Relaxed structures from a DFT study of SiH2I2 adsorbed on Si-terminated CoSi2(111)

They can include metastable forms and reference structures, such as a clean host or a free molecule. Learned potentials proposed many of the starting structures, and made any amorphous part.

A slab (Co36H2I2Si73), relaxed in rev-vdW-DF2 with the first 54 atoms held:
113
Lattice="11.3475 0 0 -5.6737 9.8272 0 0 0 30" pbc="T T F"
Si 0 2.184 6
Si 3.783 2.184 6
Si 7.565 2.184 6
Si -1.891 5.46 6
Si 1.891 5.46 6
Si 5.674 5.46 6
Si -3.782 8.735 6
Si 0 8.735 6
Si 3.783 8.735 6
Co 1.891 1.092 6.772
Co 5.674 1.092 6.772
Co 9.456 1.092 6.772
Co 0 4.368 6.772
Co 3.783 4.368 6.772
Co 7.565 4.368 6.772
Co -1.891 7.643 6.772
Co 1.891 7.643 6.772
Co 5.674 7.643 6.772
Si 0 0 7.544
Si 3.783 0 7.544
Si 7.565 0 7.544
Si -1.891 3.276 7.544
Si 1.891 3.276 7.544
Si 5.674 3.276 7.544
Si -3.783 6.552 7.544
Si 0 6.552 7.544
Si 3.783 6.552 7.544
Si 1.891 1.092 9.088
Si 5.674 1.092 9.088
Si 9.456 1.092 9.088
Si 0 4.368 9.088
Si 3.783 4.368 9.088
Si 7.565 4.368 9.088
Si -1.891 7.643 9.088
Si 1.891 7.643 9.088
Si 5.674 7.643 9.088
Co 0 0 9.861
Co 3.783 0 9.861
Co 7.565 0 9.861
Co -1.891 3.276 9.861
Co 1.891 3.276 9.861
Co 5.674 3.276 9.861
Co -3.783 6.552 9.861
Co 0 6.552 9.861
Co 3.783 6.552 9.861
Si 0 2.184 10.633
Si 3.783 2.184 10.633
Si 7.565 2.184 10.633
Si -1.891 5.46 10.633
Si 1.891 5.46 10.633
Si 5.674 5.46 10.633
Si -3.782 8.735 10.633
Si 0 8.735 10.633
Si 3.783 8.735 10.633
Si -1.856 3.255 12.194
Si 1.927 3.256 12.193
Si 5.71 3.255 12.193
Si -3.744 6.528 12.193
Si 0.034 6.532 12.193
Si 3.817 6.531 12.193
Si -5.636 9.806 12.193
Si -1.852 9.806 12.193
Si 1.927 9.807 12.194
Co 0.032 2.165 12.937
Co 3.817 2.164 12.937
Co 7.597 2.165 12.939
Co -1.858 5.439 12.941
Co 1.921 5.442 12.935
Co 5.708 5.44 12.937
Co -3.745 8.714 12.934
Co 0.034 8.717 12.941
Co 3.814 8.717 12.937
Si 1.919 1.076 13.703
Si 5.702 1.076 13.717
Si 9.483 1.077 13.714
Si 0.028 4.351 13.717
Si 3.809 4.353 13.705
Si 7.593 4.351 13.717
Si -1.861 7.626 13.717
Si 1.92 7.627 13.718
Si 5.702 7.628 13.702
Si 0.027 2.165 15.256
Si 3.814 2.166 15.257
Si 7.593 2.168 15.258
Si -1.86 5.44 15.26
Si 1.916 5.445 15.252
Si 5.705 5.442 15.257
Si -3.746 8.715 15.25
Si 0.033 8.718 15.26
Si 3.812 8.722 15.256
Co 1.918 1.071 15.999
Co 5.702 1.077 16.022
Co 9.482 1.077 16.019
Co 0.03 4.349 16.024
Co 3.808 4.354 16.002
Co 7.592 4.351 16.022
Co -1.858 7.625 16.021
Co 1.923 7.627 16.025
Co 5.706 7.631 15.997
Si -1.868 3.262 16.705
Si 1.919 3.258 16.682
Si 5.691 3.265 16.703
Si -3.761 6.54 16.695
Si 0.026 6.537 16.706
Si 3.813 6.537 16.682
Si -5.65 9.814 16.689
Si -1.87 9.815 16.695
Si 1.915 9.814 16.705
H 1.929 5.395 19.069
I 3.014 2.52 20.109
I 4.92 6.11 20.089
Si 2.752 4.96 20.231
H 2.13 5.299 21.537

A slab (Co36H2I2Si73), relaxed in rev-vdW-DF2 with the first 54 atoms held:
113
Lattice="11.3475 0 0 -5.6737 9.8272 0 0 0 30" pbc="T T F"
Si 0 2.184 6
Si 3.783 2.184 6
Si 7.565 2.184 6
Si -1.891 5.46 6
Si 1.891 5.46 6
Si 5.674 5.46 6
Si -3.782 8.735 6
Si 0 8.735 6
Si 3.783 8.735 6
Co 1.891 1.092 6.772
Co 5.674 1.092 6.772
Co 9.456 1.092 6.772
Co 0 4.368 6.772
Co 3.783 4.368 6.772
Co 7.565 4.368 6.772
Co -1.891 7.643 6.772
Co 1.891 7.643 6.772
Co 5.674 7.643 6.772
Si 0 0 7.544
Si 3.783 0 7.544
Si 7.565 0 7.544
Si -1.891 3.276 7.544
Si 1.891 3.276 7.544
Si 5.674 3.276 7.544
Si -3.783 6.552 7.544
Si 0 6.552 7.544
Si 3.783 6.552 7.544
Si 1.891 1.092 9.088
Si 5.674 1.092 9.088
Si 9.456 1.092 9.088
Si 0 4.368 9.088
Si 3.783 4.368 9.088
Si 7.565 4.368 9.088
Si -1.891 7.643 9.088
Si 1.891 7.643 9.088
Si 5.674 7.643 9.088
Co 0 0 9.861
Co 3.783 0 9.861
Co 7.565 0 9.861
Co -1.891 3.276 9.861
Co 1.891 3.276 9.861
Co 5.674 3.276 9.861
Co -3.783 6.552 9.861
Co 0 6.552 9.861
Co 3.783 6.552 9.861
Si 0 2.184 10.633
Si 3.783 2.184 10.633
Si 7.565 2.184 10.633
Si -1.891 5.46 10.633
Si 1.891 5.46 10.633
Si 5.674 5.46 10.633
Si -3.782 8.735 10.633
Si 0 8.735 10.633
Si 3.783 8.735 10.633
Si -1.855 3.254 12.194
Si 1.927 3.252 12.194
Si 5.71 3.253 12.194
Si -3.747 6.531 12.193
Si 0.036 6.529 12.193
Si 3.818 6.529 12.193
Si -5.638 9.809 12.193
Si -1.854 9.809 12.193
Si 1.927 9.807 12.193
Co 0.032 2.166 12.941
Co 3.816 2.166 12.941
Co 7.598 2.164 12.94
Co -1.859 5.438 12.937
Co 1.924 5.436 12.936
Co 5.707 5.438 12.937
Co -3.749 8.721 12.933
Co 0.033 8.717 12.937
Co 3.815 8.717 12.937
Si 1.919 1.078 13.716
Si 5.702 1.077 13.718
Si 9.483 1.076 13.718
Si 0.027 4.353 13.718
Si 3.81 4.352 13.717
Si 7.593 4.35 13.716
Si -1.864 7.628 13.703
Si 1.919 7.625 13.705
Si 5.702 7.628 13.702
Si -3.753 8.725 15.25
Si 0.027 2.169 15.26
Si 3.813 2.169 15.259
Si 7.594 2.165 15.259
Si -1.865 5.441 15.256
Si 1.92 5.438 15.252
Si 5.706 5.44 15.256
Si 0.029 8.72 15.257
Si 3.812 8.72 15.257
Co 1.919 1.081 16.021
Co 5.702 1.076 16.023
Co 9.483 1.075 16.023
Co 7.592 4.349 16.021
Co 0.025 4.355 16.024
Co 3.811 4.355 16.024
Co -1.868 7.629 15.997
Co 1.919 7.624 16.002
Co 5.707 7.629 15.996
Si -1.869 3.264 16.705
Si 1.913 3.266 16.703
Si 5.695 3.264 16.705
Si -3.76 6.54 16.689
Si 0.019 6.546 16.683
Si 3.808 6.546 16.682
Si -5.651 9.812 16.696
Si -1.869 9.812 16.696
Si 1.913 9.808 16.703
H 1.916 5.363 19.027
I 3.971 7.627 20.107
I -0.097 7.666 20.109
Si 1.924 6.269 20.209
H 1.918 5.533 21.5

A slab (Co36H2I2Si73), relaxed in rev-vdW-DF2 with the first 54 atoms held:
113
Lattice="11.3475 0 0 -5.6737 9.8272 0 0 0 30" pbc="T T F"
Si 0 2.184 6
Si 3.783 2.184 6
Si 7.565 2.184 6
Si -1.891 5.46 6
Si 1.891 5.46 6
Si 5.674 5.46 6
Si -3.782 8.735 6
Si 0 8.735 6
Si 3.783 8.735 6
Co 1.891 1.092 6.772
Co 5.674 1.092 6.772
Co 9.456 1.092 6.772
Co 0 4.368 6.772
Co 3.783 4.368 6.772
Co 7.565 4.368 6.772
Co -1.891 7.643 6.772
Co 1.891 7.643 6.772
Co 5.674 7.643 6.772
Si 0 0 7.544
Si 3.783 0 7.544
Si 7.565 0 7.544
Si -1.891 3.276 7.544
Si 1.891 3.276 7.544
Si 5.674 3.276 7.544
Si -3.783 6.552 7.544
Si 0 6.552 7.544
Si 3.783 6.552 7.544
Si 1.891 1.092 9.088
Si 5.674 1.092 9.088
Si 9.456 1.092 9.088
Si 0 4.368 9.088
Si 3.783 4.368 9.088
Si 7.565 4.368 9.088
Si -1.891 7.643 9.088
Si 1.891 7.643 9.088
Si 5.674 7.643 9.088
Co 0 0 9.861
Co 3.783 0 9.861
Co 7.565 0 9.861
Co -1.891 3.276 9.861
Co 1.891 3.276 9.861
Co 5.674 3.276 9.861
Co -3.783 6.552 9.861
Co 0 6.552 9.861
Co 3.783 6.552 9.861
Si 0 2.184 10.633
Si 3.783 2.184 10.633
Si 7.565 2.184 10.633
Si -1.891 5.46 10.633
Si 1.891 5.46 10.633
Si 5.674 5.46 10.633
Si -3.782 8.735 10.633
Si 0 8.735 10.633
Si 3.783 8.735 10.633
Si -1.856 3.258 12.193
Si 1.928 3.258 12.193
Si 5.71 3.256 12.193
Si -3.747 6.529 12.194
Si 0.036 6.528 12.194
Si 3.819 6.529 12.194
Si -5.638 9.807 12.193
Si -1.855 9.805 12.193
Si 1.927 9.805 12.193
Co 0.032 2.169 12.933
Co 3.816 2.166 12.937
Co 7.597 2.166 12.937
Co -1.859 5.442 12.941
Co 1.925 5.441 12.941
Co 5.707 5.44 12.94
Co -3.75 8.714 12.937
Co 0.033 8.712 12.936
Co 3.816 8.714 12.937
Si 1.918 1.077 13.701
Si 5.701 1.074 13.705
Si 9.484 1.076 13.703
Si 0.027 4.354 13.716
Si 3.811 4.352 13.717
Si 7.592 4.352 13.718
Si -1.864 7.628 13.718
Si 1.919 7.628 13.717
Si 5.701 7.626 13.716
Si 0.028 2.174 15.25
Si 3.811 2.169 15.257
Si 7.594 2.169 15.257
Si -1.864 5.446 15.26
Si 1.922 5.445 15.259
Si 5.703 5.441 15.259
Si -3.756 8.716 15.256
Si 0.03 8.714 15.252
Si 3.815 8.716 15.255
Co 1.913 1.078 15.995
Co 5.7 1.072 16.002
Co 9.488 1.078 15.998
Co 0.027 4.357 16.021
Co 3.811 4.351 16.022
Co 7.592 4.352 16.023
Co -1.865 7.631 16.025
Co 1.921 7.63 16.023
Co 5.701 7.625 16.02
Si -1.869 3.261 16.697
Si 1.913 3.261 16.695
Si 5.695 3.257 16.703
Si -3.76 6.54 16.706
Si 0.022 6.542 16.704
Si 3.805 6.539 16.705
Si -5.652 9.816 16.689
Si -1.873 9.822 16.683
Si 1.916 9.821 16.682
H 0.12 8.677 19.036
I 3.588 0.977 20.087
I 7.644 1.284 20.127
Si 0.047 9.584 20.214
H 0.089 8.856 21.509

A slab (Co36H2I2Si73), relaxed in rev-vdW-DF2 with the first 54 atoms held:
113
Lattice="11.3475 0 0 -5.6737 9.8272 0 0 0 30" pbc="T T F"
Si 0 2.184 6
Si 3.783 2.184 6
Si 7.565 2.184 6
Si -1.891 5.46 6
Si 1.891 5.46 6
Si 5.674 5.46 6
Si -3.782 8.735 6
Si 0 8.735 6
Si 3.783 8.735 6
Co 1.891 1.092 6.772
Co 5.674 1.092 6.772
Co 9.456 1.092 6.772
Co 0 4.368 6.772
Co 3.783 4.368 6.772
Co 7.565 4.368 6.772
Co -1.891 7.643 6.772
Co 1.891 7.643 6.772
Co 5.674 7.643 6.772
Si 0 0 7.544
Si 3.783 0 7.544
Si 7.565 0 7.544
Si -1.891 3.276 7.544
Si 1.891 3.276 7.544
Si 5.674 3.276 7.544
Si -3.783 6.552 7.544
Si 0 6.552 7.544
Si 3.783 6.552 7.544
Si 1.891 1.092 9.088
Si 5.674 1.092 9.088
Si 9.456 1.092 9.088
Si 0 4.368 9.088
Si 3.783 4.368 9.088
Si 7.565 4.368 9.088
Si -1.891 7.643 9.088
Si 1.891 7.643 9.088
Si 5.674 7.643 9.088
Co 0 0 9.861
Co 3.783 0 9.861
Co 7.565 0 9.861
Co -1.891 3.276 9.861
Co 1.891 3.276 9.861
Co 5.674 3.276 9.861
Co -3.783 6.552 9.861
Co 0 6.552 9.861
Co 3.783 6.552 9.861
Si 0 2.184 10.633
Si 3.783 2.184 10.633
Si 7.565 2.184 10.633
Si -1.891 5.46 10.633
Si 1.891 5.46 10.633
Si 5.674 5.46 10.633
Si -3.782 8.735 10.633
Si 0 8.735 10.633
Si 3.783 8.735 10.633
Si -1.856 3.255 12.193
Si 1.928 3.256 12.194
Si 5.707 3.254 12.193
Si -3.746 6.532 12.193
Si 0.037 6.531 12.194
Si 3.818 6.53 12.193
Si -5.636 9.807 12.193
Si -1.853 9.808 12.194
Si 1.925 9.804 12.193
Co 0.034 2.166 12.937
Co 3.814 2.165 12.941
Co 7.594 2.162 12.933
Co -1.856 5.441 12.937
Co 1.924 5.441 12.94
Co 5.705 5.44 12.937
Co -3.746 8.719 12.936
Co 0.033 8.715 12.941
Co 3.814 8.715 12.937
Si 1.918 1.076 13.718
Si 5.699 1.075 13.717
Si 9.483 1.076 13.702
Si 0.029 4.352 13.715
Si 3.809 4.352 13.718
Si 7.592 4.351 13.702
Si -1.864 7.627 13.718
Si 1.919 7.627 13.717
Si 5.703 7.628 13.705
Si 7.588 2.163 15.25
Si 0.029 2.171 15.256
Si 3.808 2.167 15.26
Si -1.859 5.441 15.255
Si 1.922 5.444 15.259
Si 5.701 5.442 15.257
Si -3.749 8.721 15.252
Si 0.027 8.716 15.259
Si 3.81 8.718 15.257
Co 1.915 1.076 16.025
Co 5.697 1.074 16.021
Co 9.48 1.079 15.996
Co 7.593 4.347 15.997
Co 0.03 4.353 16.02
Co 3.81 4.353 16.023
Co -1.866 7.625 16.024
Co 1.919 7.627 16.022
Co 5.704 7.629 16.002
Si -1.871 3.262 16.689
Si 1.912 3.263 16.706
Si 5.698 3.264 16.696
Si -3.765 6.532 16.682
Si 0.021 6.539 16.705
Si 3.809 6.542 16.703
Si -5.66 9.813 16.682
Si -1.872 9.813 16.704
Si 1.914 9.816 16.696
H -3.718 8.719 19.041
I 6.617 5.828 20.109
I 4.637 9.381 20.099
Si -4.518 8.274 20.215
H -3.887 8.631 21.512

A slab (Co36H2I2Si73), relaxed in rev-vdW-DF2 with the first 54 atoms held:
113
Lattice="11.3475 0 0 -5.6737 9.8272 0 0 0 30" pbc="T T F"
Si 0 2.184 6
Si 3.783 2.184 6
Si 7.565 2.184 6
Si -1.891 5.46 6
Si 1.891 5.46 6
Si 5.674 5.46 6
Si -3.782 8.735 6
Si 0 8.735 6
Si 3.783 8.735 6
Co 1.891 1.092 6.772
Co 5.674 1.092 6.772
Co 9.456 1.092 6.772
Co 0 4.368 6.772
Co 3.783 4.368 6.772
Co 7.565 4.368 6.772
Co -1.891 7.643 6.772
Co 1.891 7.643 6.772
Co 5.674 7.643 6.772
Si 0 0 7.544
Si 3.783 0 7.544
Si 7.565 0 7.544
Si -1.891 3.276 7.544
Si 1.891 3.276 7.544
Si 5.674 3.276 7.544
Si -3.783 6.552 7.544
Si 0 6.552 7.544
Si 3.783 6.552 7.544
Si 1.891 1.092 9.088
Si 5.674 1.092 9.088
Si 9.456 1.092 9.088
Si 0 4.368 9.088
Si 3.783 4.368 9.088
Si 7.565 4.368 9.088
Si -1.891 7.643 9.088
Si 1.891 7.643 9.088
Si 5.674 7.643 9.088
Co 0 0 9.861
Co 3.783 0 9.861
Co 7.565 0 9.861
Co -1.891 3.276 9.861
Co 1.891 3.276 9.861
Co 5.674 3.276 9.861
Co -3.783 6.552 9.861
Co 0 6.552 9.861
Co 3.783 6.552 9.861
Si 0 2.184 10.633
Si 3.783 2.184 10.633
Si 7.565 2.184 10.633
Si -1.891 5.46 10.633
Si 1.891 5.46 10.633
Si 5.674 5.46 10.633
Si -3.782 8.735 10.633
Si 0 8.735 10.633
Si 3.783 8.735 10.633
Si -1.852 3.255 12.193
Si 1.926 3.256 12.194
Si 5.71 3.254 12.193
Si -3.748 6.532 12.193
Si 0.036 6.53 12.193
Si 3.817 6.531 12.194
Si -5.64 9.808 12.193
Si -1.857 9.806 12.193
Si 1.929 9.804 12.193
Co 0.034 2.166 12.941
Co 3.814 2.166 12.937
Co 7.602 2.163 12.934
Co -1.858 5.44 12.937
Co 1.923 5.441 12.94
Co 5.705 5.441 12.937
Co -3.754 8.718 12.935
Co 0.033 8.716 12.937
Co 3.815 8.715 12.941
Si 1.919 1.076 13.717
Si 5.702 1.076 13.702
Si 9.486 1.075 13.716
Si 0.028 4.352 13.718
Si 3.808 4.352 13.714
Si 7.592 4.351 13.703
Si -1.866 7.629 13.706
Si 1.919 7.627 13.717
Si 5.701 7.627 13.717
Si 0.032 2.167 15.26
Si 3.811 2.171 15.256
Si 7.601 2.163 15.25
Si -1.861 5.442 15.257
Si 1.919 5.443 15.259
Si 5.699 5.441 15.256
Si -3.758 8.721 15.252
Si 0.031 8.718 15.257
Si 3.813 8.716 15.26
Co 1.922 1.076 16.024
Co 5.705 1.079 15.997
Co 9.488 1.073 16.021
Co 7.591 4.347 15.998
Co 0.027 4.353 16.023
Co 3.807 4.353 16.019
Co -1.867 7.63 16.002
Co 1.917 7.627 16.023
Co 5.702 7.624 16.023
Si -1.871 3.263 16.695
Si 1.914 3.262 16.705
Si 5.696 3.262 16.689
Si -3.756 6.533 16.681
Si 0.017 6.542 16.702
Si 3.805 6.538 16.704
Si -5.649 9.813 16.704
Si -1.862 9.813 16.682
Si 1.912 9.816 16.695
H -3.845 8.726 19.019
I -2.795 5.861 20.121
I -0.878 9.449 20.106
Si -3.052 8.304 20.207
H -3.705 8.659 21.494
